Relaxed structures: amorphous SiO2/HfO2 with an oxide layer of 75% Zr and 25% V

Each slab has the added oxide between SiO2 below and HfO2 above. Learned potentials melted, quenched and relaxed it. DFT then relaxed only its middle, for up to 12 steps.

A slab (Hf24O113Si24V2Zr6), relaxed in r2SCAN:
169
Lattice="10.5 0 0 0 10.5 0 0 0 29" pbc="T T F"
O 7.251 0.693 5.088
O 0.292 7.362 5.119
O 4.544 0.043 5.172
O 1.915 9.595 5.243
O 9.718 9.804 5.204
O 3.735 7.748 5.313
O 0.119 4.393 5.536
O 5.562 2.706 5.562
Si 5.759 1.071 5.725
Si 0.486 8.895 5.688
Si 3.477 9.357 5.694
Si 8.717 0.44 5.82
O 9.642 1.796 5.818
O 4.323 5.068 5.818
Si 0.344 5.976 6.015
Si 3.5 6.407 6.275
Si 5.507 4.121 6.434
Si 10.071 3.192 6.531
O 1.92 6.02 6.493
O 6.832 5.11 6.565
O 9.479 6.137 6.945
O 5.866 0.78 7.321
O 8.721 3.647 7.295
O 0.529 8.757 7.322
O 3.595 9.379 7.322
O 8.28 10.356 7.291
Si 8.234 5.179 7.432
O 0.654 3.058 7.747
O 4.152 6.838 7.702
O 6.113 8.684 7.708
O 5.189 3.599 7.942
Si 6.819 10.139 7.974
Si 4.563 8.34 8.126
O 0.574 0.648 8.318
Si 0.458 9.596 8.694
Si 0.239 2.059 8.979
O 8.074 5.455 9.04
O 7.058 0.177 9.459
O 9.204 1.93 9.484
Si 5.388 3.548 9.527
O 9.699 9.131 9.606
O 4.536 8.586 9.698
O 1.734 9.497 9.739
O 6.858 2.897 9.775
Si 7.726 1.563 10.031
O 5.168 5.1 9.95
O 1.187 2.395 10.223
O 4.433 2.696 10.544
Si 8.37 5.604 10.651
O 9.417 6.823 10.842
Si 9.63 8.395 11.07
Si 4.656 8.614 11.306
O 8.986 4.325 11.449
Si 5.429 5.682 11.443
O 7.009 5.97 11.417
Si 1.783 9.584 11.359
O 7.72 1.119 11.579
Si 1.28 2.169 11.815
O 4.734 7.082 11.808
O 0.566 8.611 11.831
O 3.244 9.177 11.844
O 5.873 9.546 11.798
O 8.435 9.051 11.909
O 1.536 0.55 12.135
Si 4.184 3.056 12.138
O 2.564 3.013 12.298
Si 7.317 10.169 12.253
O 4.828 4.539 12.431
O 10.351 2.453 12.498
Si 9.263 3.611 12.906
O 4.892 2.06 13.192
O 7.9 3.134 13.7
O 7.305 0.086 13.791
O 7.473 6.263 13.982
O 9.893 4.509 14.088
Zr 6.43 1.757 14.456
O 0.202 9.23 14.569
O 2.818 9.251 14.575
O 1.489 2.543 14.742
Zr 1.52 0.566 14.787
O 5.461 8.178 14.925
O 1.834 5.798 15.018
V 6.941 7.327 15.104
Zr 1.541 7.725 15.196
O 8.217 8.547 15.454
Zr 0.841 4.157 15.725
Zr 8.204 4.468 15.668
O 5.765 0.499 15.949
O 10.296 0.637 15.875
O 6.763 2.926 16.114
Zr 4.251 9.45 16.121
V 9.608 9.365 16.068
O 2.868 0.634 16.225
O 9.747 5.715 16.246
O 6.769 6.147 16.342
O 9.572 3.147 16.378
O 2.712 7.997 16.757
O 0.085 8.142 16.79
O 1.382 2.935 17.585
O 8.917 10.133 17.577
Hf 6.156 1.545 17.805
Hf 9.973 1.62 17.755
O 4.486 2.656 17.839
O 4.962 8.002 17.825
O 4.489 0.049 18.013
O 1.302 5.625 17.956
O 8.083 4.986 18.062
O 4.666 5.419 18.081
O 8.13 7.651 18.133
O 1.107 0.332 18.192
Hf 9.757 6.431 18.156
Hf 2.855 1.426 18.253
O 8.08 2.022 18.263
Hf 3.089 6.651 18.264
Hf 6.442 6.56 18.446
O 10.229 8.054 19.403
O 10.07 2.85 19.478
Hf 4.61 3.95 19.514
Hf 1.2 4.09 19.457
O 2.875 8.17 19.515
Hf 4.789 9.239 19.533
Hf 8.263 9.239 19.466
O 6.557 0.036 19.553
O 6.255 2.787 19.619
Hf 8.129 3.671 19.572
Hf 1.137 9.437 19.607
O 2.831 2.87 19.756
O 9.943 5.343 19.922
O 6.428 8.031 19.911
O 9.841 0.032 20.047
O 2.968 0.171 20.003
O 6.415 5.28 20.023
O 2.923 5.415 19.984
O 1.181 4.209 21.635
O 4.681 4.207 21.633
O 8.178 4.209 21.636
O 1.182 9.459 21.632
O 4.679 9.456 21.634
O 8.178 9.459 21.631
O 1.181 1.486 21.828
O 4.68 1.482 21.828
O 8.179 1.485 21.827
O 1.179 6.734 21.826
O 4.68 6.731 21.828
O 8.179 6.733 21.827
Hf 2.929 0.368 22.119
Hf 6.429 0.368 22.118
Hf 9.93 0.371 22.115
Hf 2.928 5.618 22.116
Hf 6.429 5.618 22.119
Hf 9.929 5.619 22.119
Hf 1.181 2.954 23.219
Hf 4.681 2.953 23.217
Hf 8.18 2.954 23.219
Hf 1.181 8.204 23.215
Hf 4.68 8.202 23.217
Hf 8.18 8.204 23.215
O 2.93 1.804 23.646
O 6.43 1.804 23.645
O 9.93 1.806 23.643
O 2.93 4.245 23.59
O 6.427 4.245 23.591
O 9.929 4.247 23.592
O 2.929 7.053 23.642
O 6.43 7.054 23.644
O 9.93 7.057 23.643
O 2.929 9.495 23.591
O 6.43 9.495 23.59
O 9.929 9.497 23.585

A slab (Hf24O113Si24V2Zr6), relaxed in r2SCAN:
169
Lattice="10.5 0 0 0 10.5 0 0 0 29" pbc="T T F"
O 6.674 5.241 5.026
O 9.338 4.465 5.166
O 5.724 2.921 5.27
O 8.583 6.984 5.255
O 5.652 0.36 5.399
O 0.932 2.723 5.542
O 3.814 4.537 5.481
O 0.122 8.522 5.497
O 7.84 9.416 5.493
O 5.369 8.294 5.645
O 1.144 0.239 5.74
Si 5.435 4.437 5.724
Si 8.158 5.497 5.655
O 3.397 1.702 5.833
O 3.029 6.829 5.862
Si 9.041 8.372 5.911
Si 5.002 1.686 6.016
Si 0.051 3.935 6.12
Si 6.322 9.556 6.059
Si 1.845 1.586 6.242
O 1.177 5.092 6.342
Si 1.333 9.261 6.344
Si 2.759 5.348 6.443
O 2.973 9.179 6.387
Si 4.019 7.942 6.477
O 5.596 4.886 7.286
O 8.157 5.403 7.283
O 9.838 3.473 7.515
O 8.956 8.503 7.533
O 5.412 1.902 7.561
O 6.14 9.698 7.677
O 1.737 1.59 7.862
O 4.577 7.365 7.914
O 0.969 8.95 7.9
O 3.217 5.222 8.026
Si 8.679 4.283 8.333
Si 4.744 5.787 8.339
Si 9.995 9.21 8.546
O 9.903 0.354 8.595
O 7.448 3.324 8.791
Si 6.157 2.314 8.931
Si 0.764 1.161 9.09
Si 6.041 9.921 9.279
O 9.453 5.155 9.434
O 6.652 0.91 9.609
O 4.897 2.942 9.746
O 5.328 5.636 9.824
O 4.483 9.944 9.803
O 6.992 8.759 9.948
O 1.824 0.295 9.989
O 0.133 2.342 10.01
O 9.678 8.758 10.057
Si 3.247 10.497 10.748
O 2.29 3.464 10.771
Si 9.922 5.787 10.838
Si 8.302 8.35 10.836
O 0.798 6.632 10.948
Si 3.831 2.955 10.982
O 8.613 6.765 11.215
Si 0.771 3.157 11.256
Si 5.622 5.157 11.373
O 3.738 1.396 11.465
O 7.006 4.325 11.657
O 10.296 4.407 11.683
O 2.845 9.355 11.819
O 4.436 4.147 11.896
O 5.699 6.495 12.25
Hf 1.598 7.832 12.348
O 8.073 9.034 12.271
O 0.81 2.204 12.582
O 5.745 9.24 13.258
O 7.273 1.836 13.451
Zr 7.501 3.837 13.516
Zr 6.929 7.387 13.535
O 0.064 7.819 13.493
O 2.965 7.396 13.634
Zr 7.429 10.37 13.8
O 9.572 0.511 14.078
V 10.453 1.911 14.093
O 8.17 5.923 14.083
O 9.44 3.224 14.323
Zr 3.93 9.007 14.263
O 2.379 10.282 14.394
O 5.798 4.196 14.462
O 8.124 8.656 14.847
O 5.721 0.152 15.209
O 3.053 4.026 15.218
O 5.648 7.408 15.198
Hf 9.766 7.368 15.212
O 0.974 1.987 15.539
Si 4.625 4.019 15.555
O 0.266 5.612 15.575
O 0.366 8.805 16.043
Hf 1.24 4.047 16.13
Zr 1.516 10.279 16.208
O 5.009 2.569 16.279
O 3.451 9.033 16.26
V 5.92 1.113 16.543
O 4.846 5.34 16.555
Si 5.934 6.601 16.563
O 7.586 1.32 16.688
O 7.483 6.324 16.918
O 10.405 0.727 17.772
O 10.22 3.738 17.832
O 2.166 4.343 17.82
O 5.302 0.127 17.89
O 5.278 7.332 17.934
O 10.114 6.927 17.989
O 7.669 3.714 18.131
Hf 8.958 2.086 18.192
Hf 3.784 8.986 18.192
O 2.28 10.25 18.245
Hf 8.824 5.426 18.294
O 4.76 3.871 18.59
O 2.585 7.442 18.577
Hf 3.657 5.513 18.656
O 7.48 1.665 19.496
Zr 0.876 0.47 19.586
Hf 1.07 3.758 19.637
Hf 0.794 7.146 19.58
Hf 6.256 3.544 19.678
O 7.437 5.721 19.705
O 7.357 9.041 19.663
Hf 6.205 0.198 19.793
O 2.052 2.084 19.752
Hf 6.353 7.364 19.811
O 10.001 2.114 20.041
O 2.164 5.431 20.042
O 10.075 5.426 20.083
O 0.176 9.012 20.088
O 4.755 9.028 20.077
O 4.873 5.818 20.219
O 5.094 1.922 20.257
O 0.809 0.28 21.815
O 6.058 0.271 21.811
O 0.803 3.789 21.812
O 6.052 3.775 21.806
O 0.811 7.294 21.823
O 6.059 7.27 21.814
O 3.528 0.278 22.008
O 8.778 0.279 22.011
O 3.522 3.778 21.999
O 8.775 3.784 22.006
O 3.529 7.28 22.011
O 8.781 7.283 22.018
Hf 4.639 2.029 22.288
Hf 9.888 2.033 22.292
Hf 4.643 5.527 22.289
Hf 9.893 5.533 22.302
Hf 4.644 9.028 22.294
Hf 9.897 9.033 22.306
Hf 2.055 0.282 23.4
Hf 7.304 0.276 23.399
Hf 2.055 3.781 23.395
Hf 7.3 3.777 23.394
Hf 2.061 7.283 23.405
Hf 7.306 7.275 23.402
O 0.754 2.04 23.766
O 3.198 2.032 23.817
O 6.003 2.028 23.765
O 8.445 2.029 23.817
O 0.762 5.537 23.776
O 3.205 5.527 23.817
O 6.008 5.52 23.767
O 8.45 5.526 23.826
O 0.76 9.041 23.786
O 3.204 9.033 23.823
O 6.009 9.024 23.772
O 8.45 9.029 23.828

A slab (Hf24O113Si24V2Zr6), relaxed in r2SCAN:
169
Lattice="10.5 0 0 0 10.5 0 0 0 29" pbc="T T F"
O 9.456 5.36 5.055
O 6.75 5.894 5.077
O 4.896 7.964 5.051
O 4.37 0.25 5.352
O 1.628 4.806 5.438
O 0.571 7.324 5.352
O 4.18 5.397 5.509
O 2.514 9.02 5.453
Si 5.356 6.507 5.67
O 6.089 2.103 5.818
O 3.513 2.834 5.796
Si 0.357 5.767 5.791
Si 4.083 9.208 5.776
O 0.042 10.028 5.806
Si 8.049 5.33 5.882
Si 1.043 8.726 6.012
Si 3.06 4.377 6.11
Si 4.574 1.642 6.17
O 7.927 3.803 6.39
O 8.487 1.21 6.587
Si 7.349 2.369 6.799
Si 9.803 0.37 7.01
O 8.207 6.273 7.202
O 5.62 6.753 7.253
O 0.142 5.611 7.411
O 4.476 9.098 7.356
O 1.114 8.47 7.604
O 0.369 1.413 7.714
O 2.906 4.525 7.733
O 4.504 1.344 7.774
O 9.441 9.755 8.138
Si 4.758 7.742 8.19
O 6.78 2.412 8.335
Si 9.351 6.058 8.316
O 3.315 7.041 8.357
Si 0.017 8.71 8.762
O 2.026 0.323 9.015
Si 5.502 1.65 9.016
Si 2.853 5.561 8.977
O 9.611 7.448 9.079
Si 0.946 1.506 9.197
O 5.716 8.095 9.464
O 9.279 5.099 9.598
O 1.397 5.454 9.678
O 5.77 0.253 9.805
O 1.868 2.547 10.088
O 4.917 2.697 10.073
O 3.605 9.103 10.05
O 10.176 1.404 10.241
O 3.845 5.061 10.163
O 0.846 8.985 10.173
Si 2.232 9.842 10.264
Si 5.188 9.344 10.377
Si 0.083 5.207 10.604
Si 4.428 3.858 11.071
O 10.281 3.838 11.373
O 2.501 0.352 11.548
Si 2.232 1.962 11.597
Si 10.02 2.293 11.613
O 0.308 6.321 11.752
O 5.314 9.209 11.968
O 3.366 2.983 12.109
O 5.378 4.42 12.2
O 2.757 7.664 12.303
O 8.744 1.805 12.4
O 0.879 1.984 12.555
Si 1.356 6.958 12.806
O 6.169 1.786 12.988
O 7.73 10.064 13.187
Si 7.593 1.196 13.373
O 0.472 8.256 13.367
Zr 4.146 8.502 13.446
O 6.351 7.479 13.873
Zr 5.288 3.35 13.96
O 1.822 5.968 13.967
O 9.73 3.678 14.191
V 7.113 8.971 14.404
O 2.661 9.531 14.481
O 6.839 4.322 14.63
O 0.002 0.153 14.691
V 0.953 9.261 14.69
Hf 0.308 2.151 14.816
O 7.889 1.498 14.956
O 4.404 4.911 15.103
O 5.68 9.671 15.099
O 2.196 2.124 15.214
O 4.136 7.421 15.176
Zr 5.979 6.167 15.478
O 8.267 8.65 15.528
O 4.994 2.011 15.598
O 8.124 6.122 15.67
Hf 8.625 4.132 15.752
Zr 2.588 5.809 15.842
O 0.622 8.338 16.049
O 0.576 5.595 16.311
Hf 6.691 1.225 16.64
O 10.119 2.834 16.557
Hf 9.59 7.026 16.689
Hf 3.341 2.051 16.853
O 2.727 4.058 16.937
Zr 4.268 8.866 16.925
O 7.145 3.271 16.983
O 5.779 7.293 17.203
O 3.071 0.02 17.372
O 2.886 7.212 17.351
O 5.77 10.199 17.643
O 9.146 5.171 17.744
O 8.29 0.997 17.832
Zr 0.854 3.901 17.9
O 5.269 2.245 18.23
O 1.807 2.059 18.312
O 9.067 8.032 18.268
Si 6.276 3.532 18.38
O 5.643 4.992 18.372
O 1.365 5.479 18.912
O 4.282 8.569 19.005
O 1.323 8.909 19.162
Hf 5.558 6.849 19.253
Hf 2.228 7.157 19.279
Hf 1.856 0.275 19.372
Hf 8.791 1.676 19.547
O 10.069 3.311 19.504
O 7.442 3.409 19.537
Hf 8.95 4.949 19.717
Hf 5.455 10.237 19.68
O 6.72 8.59 19.856
Hf 8.659 8.161 20.133
O 3.652 0.579 20.204
O 10.48 0.703 20.163
O 7.392 6.297 20.173
O 3.822 6.354 20.194
O 7.109 0.768 20.278
O 10.09 6.557 20.266
O 1.834 4.693 21.88
O 5.341 4.694 21.882
O 8.835 4.69 21.883
O 1.834 9.943 21.879
O 5.344 9.943 21.881
O 8.835 9.941 21.884
O 1.833 1.966 22.072
O 5.336 1.968 22.074
O 8.833 1.966 22.08
O 1.836 7.217 22.072
O 5.338 7.218 22.075
O 8.836 7.216 22.077
Hf 0.083 0.851 22.366
Hf 3.586 0.854 22.363
Hf 7.085 0.85 22.369
Hf 0.085 6.102 22.365
Hf 3.586 6.104 22.363
Hf 7.087 6.101 22.367
Hf 1.835 3.438 23.461
Hf 5.336 3.437 23.464
Hf 8.834 3.437 23.467
Hf 1.837 8.687 23.462
Hf 5.339 8.687 23.464
Hf 8.837 8.686 23.466
O 0.084 4.729 23.838
O 3.584 4.73 23.833
O 7.085 4.728 23.84
O 0.086 9.979 23.839
O 3.587 9.98 23.832
O 7.086 9.977 23.842
O 0.086 2.289 23.891
O 3.583 2.29 23.887
O 7.082 2.287 23.894
O 0.089 7.539 23.889
O 3.586 7.54 23.889
O 7.087 7.536 23.893

A slab (Hf24O113Si24V2Zr6), relaxed in r2SCAN:
169
Lattice="10.5 0 0 0 10.5 0 0 0 29" pbc="T T F"
O 3.771 7.743 5.066
O 9.585 5.311 5.169
O 9.933 0.17 5.344
O 9.465 2.635 5.292
O 1.26 6.575 5.343
O 5.697 9.625 5.346
O 1.648 9.165 5.444
O 7.476 1.032 5.707
O 9.752 8.157 5.722
O 6.062 6.858 5.837
Si 2.315 7.725 5.762
Si 10.224 6.617 5.907
Si 5.131 8.196 5.853
O 4.958 1.707 6.043
Si 9.016 1.282 6.06
Si 9.757 3.975 6.097
Si 0.182 9.459 6.059
Si 6.038 0.501 6.169
O 5.662 4.224 6.411
O 0.708 3.971 6.814
Si 4.71 3.021 6.981
O 3.136 3.356 7.009
Si 5.891 5.716 7.011
O 8.655 4.036 7.286
O 2.402 7.455 7.372
O 4.741 8.423 7.423
O 9.818 6.382 7.479
O 0.458 9.829 7.635
O 6.136 0.165 7.729
O 9.345 1.273 7.681
Si 1.774 3.389 7.88
O 4.539 5.926 7.902
O 7.151 5.95 8
Si 8.667 5.42 8.12
Si 3.788 7.325 8.179
O 1.317 1.88 8.31
Si 0.189 0.711 8.469
O 5.104 2.772 8.525
O 2.062 4.24 9.232
Si 6.078 10.353 9.279
O 4.557 9.942 9.646
O 9.01 5.281 9.687
O 3.593 7.558 9.75
O 7.061 9.156 9.745
O 10.275 0.597 10.008
O 6.406 1.22 10.118
Si 5.279 2.396 10.094
O 0.251 3.23 10.744
Si 4.063 8.803 10.678
O 3.959 1.721 10.8
Si 1.574 4.179 10.779
O 7.245 6.794 10.94
O 5.683 3.682 10.999
Si 8.451 5.747 11.13
Si 10.481 1.7 11.198
Si 6.896 8.348 11.161
O 1.374 5.674 11.302
O 5.332 8.396 11.603
O 2.882 9.345 11.586
O 1.437 1.152 11.781
O 2.571 3.502 11.888
Si 2.878 1.914 11.965
O 7.955 4.446 11.95
O 9.567 6.528 11.981
O 9.245 1.667 12.185
O 7.802 9.086 12.256
Si 6.52 3.869 12.388
Si 0.561 6.325 12.532
O 1.212 7.734 13.042
Zr 8.654 0.058 13.223
O 6.416 2.486 13.234
Hf 1.875 9.68 13.213
O 3.21 1.177 13.415
O 10.496 10.038 13.427
O 5.916 4.926 13.534
O 0.623 5.573 13.958
O 4.812 7.053 14.699
O 1.309 2.689 14.844
Si 6.052 6.041 14.757
O 7.416 6.869 14.807
V 2.754 2.053 15.04
O 8.048 3.657 15.031
O 2.506 8.859 14.962
Zr 5.987 3.071 15.147
O 8.187 10.146 15.06
O 3.958 3.268 15.215
Zr 1.093 7.096 15.168
O 9.985 7.883 15.825
Zr 8.052 8.414 15.942
O 6.113 1.45 16.127
O 5.936 5.112 16.146
Zr 4.105 8.21 16.133
O 2.737 0.914 16.308
V 8.963 3.613 16.42
O 2.646 6.619 16.402
O 6.001 9.025 16.351
O 10.101 4.932 16.636
O 9.483 2.062 16.72
Hf 6.1 0.158 17.654
O 7.829 4.009 17.751
O 8.204 9.392 17.787
O 4.008 9.505 17.829
O 4.618 7.055 17.999
O 7.931 6.748 18.1
O 0.902 9.762 18.067
Zr 9.665 0.467 18.305
O 4.531 1.443 18.344
O 0.92 1.723 18.272
Hf 6.134 5.591 18.284
Hf 2.717 5.938 18.294
O 0.842 7.055 18.25
Hf 2.607 0.522 18.359
O 7.709 1.272 18.396
O 4.163 4.52 18.497
Hf 9.811 5.734 18.498
O 1.335 4.621 18.807
O 6.163 9.48 19.483
Hf 7.839 2.867 19.634
Hf 7.899 8.307 19.593
Hf 4.433 8.426 19.641
Hf 4.585 2.903 19.692
Hf 0.765 3 19.739
O 6.289 4.228 19.722
O 9.518 4.186 19.738
Hf 0.873 8.502 19.668
O 9.592 9.54 19.879
O 2.675 9.612 19.946
O 2.784 6.995 20.047
O 9.628 1.697 20.102
O 2.676 2.036 20.09
O 6.155 6.971 20.071
O 9.619 7.018 20.149
O 6.171 1.802 20.279
O 0.907 2.931 21.798
O 4.413 2.93 21.792
O 7.911 2.932 21.795
O 0.912 8.182 21.808
O 4.414 8.183 21.808
O 7.916 8.185 21.809
O 0.911 0.404 21.995
O 4.412 0.403 21.994
O 7.912 0.404 22.002
O 0.913 5.656 21.996
O 4.413 5.657 21.991
O 7.912 5.659 21.997
Hf 2.662 1.521 22.278
Hf 6.162 1.519 22.28
Hf 9.661 1.522 22.284
Hf 2.663 6.773 22.289
Hf 6.163 6.774 22.288
Hf 9.663 6.775 22.29
Hf 0.912 4.185 23.382
Hf 4.412 4.184 23.377
Hf 7.91 4.183 23.38
Hf 0.912 9.438 23.391
Hf 4.411 9.438 23.392
Hf 7.912 9.436 23.395
O 2.663 2.892 23.747
O 6.161 2.89 23.749
O 2.662 0.088 23.812
O 6.159 0.085 23.816
O 9.663 0.087 23.816
O 9.658 2.892 23.755
O 2.664 5.332 23.81
O 6.16 5.331 23.809
O 9.662 5.332 23.81
O 2.662 8.144 23.762
O 6.163 8.142 23.764
O 9.665 8.144 23.765

A slab (Hf24O113Si24V2Zr6), relaxed in r2SCAN:
169
Lattice="10.5 0 0 0 10.5 0 0 0 29" pbc="T T F"
O 0.125 0.099 5.092
O 0.422 7.996 5.15
O 2.744 9.601 5.299
O 8.546 9.056 5.396
O 8.246 1.367 5.516
Si 1.164 9.407 5.558
O 7.656 3.997 5.701
O 8.871 6.288 5.659
Si 9.131 0.048 5.799
Si 9.46 7.758 5.879
O 4.395 0.877 6.249
O 6.388 6.367 6.236
O 4.925 8.612 6.314
Si 7.702 5.45 6.435
Si 7.792 2.586 6.506
Si 3.871 9.848 6.484
O 3.899 6.18 6.956
Si 5.206 7.167 6.997
O 3.931 3.467 7.06
O 6.352 2.299 7.16
O 1.158 9.436 7.169
Si 4.771 2.083 7.292
O 9.299 10.493 7.428
O 9.624 7.905 7.515
O 8.867 2.793 7.717
Si 3.706 4.853 7.892
O 7.91 5.144 8.041
Si 10.282 9.322 7.976
O 3.472 9.816 8.072
O 2.251 5.004 8.591
O 5.641 7.363 8.562
O 4.45 1.598 8.805
Si 8.786 3.986 8.828
O 10.204 4.715 8.97
O 4.777 4.984 9.121
O 10.345 9.434 9.586
Si 3.163 9.758 9.632
Si 1.121 4.844 9.674
Si 5.461 6.308 9.807
Si 5.21 0.946 10.087
O 2.437 8.386 10.07
O 2.293 0.508 10.242
O 6.826 0.742 10.159
O 8.341 3.358 10.23
O 4.65 9.919 10.244
O 6.882 5.877 10.419
O 1.363 3.55 10.594
O 1.195 6.132 10.619
O 4.628 6.876 11.086
Si 1.79 7.482 11.236
Si 10.116 9.448 11.194
O 4.756 1.741 11.439
O 8.539 9.63 11.531
Si 7.403 0.299 11.64
Si 1.978 0.675 11.847
Si 8.451 3.127 11.832
O 0.354 8.107 11.805
Si 7.391 5.757 11.942
O 8.924 6.216 11.928
O 0.461 0.102 11.952
Si 1.069 3.47 12.181
O 8.125 1.617 12.251
O 9.938 3.49 12.383
O 7.339 4.155 12.448
O 2.686 7.258 12.537
O 1.835 2.113 12.589
O 6.129 10.39 12.574
O 3.235 10.459 12.608
Si 4.705 0.721 12.742
Si 4.38 6.941 12.743
O 1.573 4.736 13.027
O 6.358 6.441 12.972
Zr 10.219 6.226 13.443
O 4.238 5.547 13.635
O 4.648 8.178 13.795
O 4.672 1.517 14.118
O 8.576 5.503 14.396
O 10.051 7.998 14.548
Zr 6.192 5.134 14.735
Zr 2.698 4.94 14.938
O 0.502 5.322 15.103
O 9.661 2.548 15.292
O 4.633 3.93 15.445
Zr 4.742 8.597 15.713
O 6.189 9.924 15.748
Zr 4.027 1.989 15.915
O 6.085 6.709 15.902
O 0.912 0.478 15.996
O 2.305 3.188 16.024
O 7.338 3.863 15.964
Hf 9.339 4.63 16.013
O 2.766 6.619 15.97
O 8.972 10.124 15.978
V 9.588 8.384 16.128
O 3.518 10.289 16.13
V 9.919 1.213 16.257
O 8.868 6.86 16.555
O 0.536 8.4 17.108
O 5.563 1.764 17.387
Hf 6.908 10.296 17.517
Hf 2.053 10.186 17.627
O 8.253 1.455 17.684
O 0.121 2.125 17.661
O 0.558 5.016 17.66
O 5.708 8.433 17.7
O 2.921 1.578 17.895
O 8.499 4.817 17.924
O 5.947 5.036 17.95
Hf 1.969 6.681 17.916
O 3.075 8.448 17.853
O 8.266 8.748 17.894
Hf 6.997 3.286 18.013
O 3.101 4.968 17.995
Zr 7 6.795 17.954
Hf 1.782 3.362 18.175
O 0.36 10.296 18.948
O 5.654 10.38 19.219
O 0.403 6.96 19.328
Hf 4.425 1.521 19.352
Hf 9.582 1.584 19.386
Hf 4.538 5.046 19.412
Hf 9.825 5.164 19.395
Hf 4.474 8.551 19.377
Hf 9.647 8.665 19.375
O 5.588 3.192 19.549
O 5.646 6.845 19.601
O 0.369 3.377 19.703
O 8.37 6.797 19.735
O 3.116 10.262 19.733
O 8.253 3.153 19.773
O 3.079 3.253 19.833
O 3.107 6.794 19.765
O 8.466 10.352 19.903
O 4.246 1.545 21.466
O 9.498 1.546 21.478
O 9.497 5.049 21.479
O 4.246 5.052 21.471
O 4.245 8.545 21.468
O 9.498 8.543 21.478
O 1.719 1.545 21.664
O 6.971 1.546 21.668
O 1.716 5.049 21.659
O 6.972 5.047 21.668
O 1.716 8.542 21.664
O 6.97 8.546 21.671
Hf 2.835 3.298 21.946
Hf 2.834 10.294 21.948
Hf 8.088 3.296 21.959
Hf 2.837 6.796 21.951
Hf 8.088 6.798 21.962
Hf 8.086 10.296 21.96
Hf 0.253 1.544 23.059
Hf 5.496 1.545 23.053
Hf 0.254 5.045 23.06
Hf 5.5 5.046 23.056
Hf 0.251 8.543 23.062
Hf 5.496 8.546 23.057
O 4.203 3.297 23.42
O 9.458 3.296 23.433
O 4.202 6.805 23.429
O 9.455 6.802 23.439
O 4.203 10.297 23.421
O 9.459 10.297 23.431
O 1.401 3.298 23.475
O 6.645 3.296 23.48
O 1.4 6.791 23.482
O 6.644 6.794 23.484
O 1.401 10.293 23.481
O 6.645 10.296 23.484
